Relaxed structures from a DFT study of the aqueous cleavage of the Si-N bond of Si(OH)-NH at a corner of the cage Si4(NH)6, whose other corners bear H (a cluster model of silicon nitride) by HF; 3 further explicit waters

They can include metastable forms and fragments. Learned potentials proposed many of the starting structures.

The reactants' complex (1 F, 17 H, 6 N, 4 O and 4 Si atoms, singlet), relaxed in B3LYP-D4 in a continuum of water:
32
pbc="F F F"
O 1.591 -0.429 2.253
Si 1.293 -0.463 0.678
N 0.765 1.279 0.198
Si 0.338 1.463 -1.57
N 1.805 1.014 -2.345
Si 2.369 -0.614 -2.059
N 1.031 -1.67 -2.398
Si -0.439 -1.384 -1.517
N -0.916 0.287 -1.786
N -0.01 -1.435 0.164
N 2.644 -0.721 -0.335
F -0.416 0.106 3.588
O -1.241 2.099 2.017
O -2.184 -1.28 2.253
O -2.99 0.617 0.377
H 0.788 -0.214 2.871
H 1.547 1.915 0.41
H -0.098 2.833 -1.864
H 1.956 1.4 -3.279
H 3.576 -0.926 -2.839
H 1.282 -2.661 -2.469
H -1.52 -2.316 -1.869
H -1.485 0.451 -2.622
H -0.787 -1.507 0.834
H 3.514 -0.296 -0.004
H -0.992 1.412 2.685
H -0.018 1.606 0.823
H -1.973 1.691 1.502
H -1.561 -0.796 2.861
H -2.729 -1.849 2.816
H -2.345 0.524 -0.356
H -2.796 -0.134 0.983

The products' complex (1 F, 17 H, 6 N, 4 O and 4 Si atoms, singlet), relaxed in B3LYP-D4 in a continuum of water:
32
pbc="F F F"
O 0.267 2.908 -0.562
Si 1.399 1.901 0.022
N 0.957 1.261 1.538
Si 1.408 -0.223 2.332
N 2.564 -0.907 1.243
Si 1.979 -1.029 -0.379
N 0.394 -1.705 -0.287
Si -0.633 -2.074 1.059
N 0.068 -1.305 2.436
N -2.248 -1.525 0.726
N 1.865 0.601 -1.011
F 2.695 2.877 0.119
O -2.298 2.23 -0.481
O -0.118 0.184 -3.088
O -2.529 -0.144 -1.75
H -0.696 2.638 -0.556
H 0.196 1.766 1.997
H 1.935 0.006 3.691
H 3.096 -1.702 1.601
H 2.894 -1.789 -1.253
H -0.095 -1.78 -1.182
H -0.767 -3.539 1.255
H -0.4 -1.434 3.334
H -2.531 -0.65 1.17
H -0.18 0.972 -3.648
H 2.598 0.841 -1.684
H -2.858 2.885 -0.926
H -2.447 1.377 -0.974
H -2.997 -2.209 0.843
H 0.541 0.417 -2.391
H -1.667 -0.116 -2.226
H -2.391 -0.733 -0.965

An intermediate (1 F, 17 H, 6 N, 4 O and 4 Si atoms, singlet), relaxed in B3LYP-D4 in a continuum of water:
32
pbc="F F F"
O -1.452 0.379 2.401
Si -0.59 -0.379 1.197
N -1.368 -0.975 -0.265
Si -0.529 -0.889 -1.79
N 1.138 -1.318 -1.472
Si 2.019 -0.311 -0.343
N 1.879 1.314 -0.94
Si 0.269 1.851 -1.209
N -0.51 0.773 -2.295
N -0.556 1.535 0.371
N 1.169 -0.399 1.176
F -0.693 -1.903 1.994
O 0.749 -3.758 0.178
O -3.774 0.556 -0.664
O 2.091 1.865 2.694
H -1.73 -0.214 3.114
H -1.751 -1.91 -0.101
H -1.15 -1.772 -2.789
H 1.668 -1.517 -2.327
H 3.419 -0.736 -0.194
H 2.529 2.005 -0.561
H 0.16 3.269 -1.582
H -1.353 1.125 -2.755
H -0.156 2.117 1.116
H 1.516 -1.17 1.753
H 0.244 -3.339 0.897
H 0.932 -3.016 -0.44
H -1.546 1.8 0.327
H -2.953 0.023 -0.527
H -3.486 1.3 -1.212
H 1.777 1.088 2.169
H 2.038 2.608 2.075

An intermediate (1 F, 17 H, 6 N, 4 O and 4 Si atoms, singlet), relaxed in B3LYP-D4 in a continuum of water:
32
pbc="F F F"
O -1.944 0.502 1.642
Si -0.912 0.772 0.349
N -0.753 -1.311 0.375
Si 0.298 -2.174 -0.82
N 1.85 -1.483 -0.566
Si 1.893 0.252 -0.655
N 1.194 0.666 -2.205
Si -0.42 0.061 -2.539
N -0.31 -1.665 -2.343
N -1.452 0.703 -1.308
N 0.83 0.884 0.572
F -1.143 2.474 0.476
O 0.58 3.519 -1.728
O 1.469 -0.569 3.026
O -1.206 -0.967 3.88
H -2.344 1.314 1.989
H -0.465 -1.539 1.334
H 0.243 -3.628 -0.604
H 2.42 -1.92 0.162
H 3.256 0.785 -0.498
H 1.844 0.516 -2.983
H -0.882 0.439 -3.884
H -1.079 -2.22 -2.726
H -1.906 1.575 -1.589
H 1.091 1.836 0.843
H -1.726 -1.628 0.302
H -0.04 3.389 -0.991
H 0.851 2.604 -1.969
H 1.285 -0.073 2.195
H 0.576 -0.766 3.383
H -1.54 -1.871 3.776
H -1.56 -0.476 3.104

An intermediate (1 F, 17 H, 6 N, 4 O and 4 Si atoms, singlet), relaxed in B3LYP-D4 in a continuum of water:
32
pbc="F F F"
O 0.361 -2.096 1.49
Si 1.012 -0.66 1.039
N 0.07 0.913 1.4
Si 0.346 2.35 0.267
N 2.016 2.361 -0.111
Si 2.7 0.944 -0.895
N 1.706 0.674 -2.292
Si 0.029 0.514 -1.974
N -0.536 1.917 -1.139
N -0.01 -0.777 -0.736
N 2.486 -0.419 0.151
F 1.773 -0.511 2.553
O -2.683 0.582 1.335
O -1.436 -3.553 0.104
O -2.699 -1.372 -0.306
H -0.265 -2.625 0.927
H -0.975 0.736 1.426
H -0.142 3.541 0.972
H 2.615 2.822 0.579
H 4.119 1.162 -1.216
H 1.943 1.253 -3.102
H -0.802 0.191 -3.142
H -1.541 2.105 -1.135
H -1.033 -0.976 -0.539
H 3.297 -0.55 0.76
H 0.319 1.18 2.36
H -3.077 0.27 2.162
H -2.762 -0.205 0.673
H -1.917 -4.107 0.736
H 0.353 -1.646 -1.144
H -2.048 -2.75 -0.089
H -3.217 -1.265 -1.116
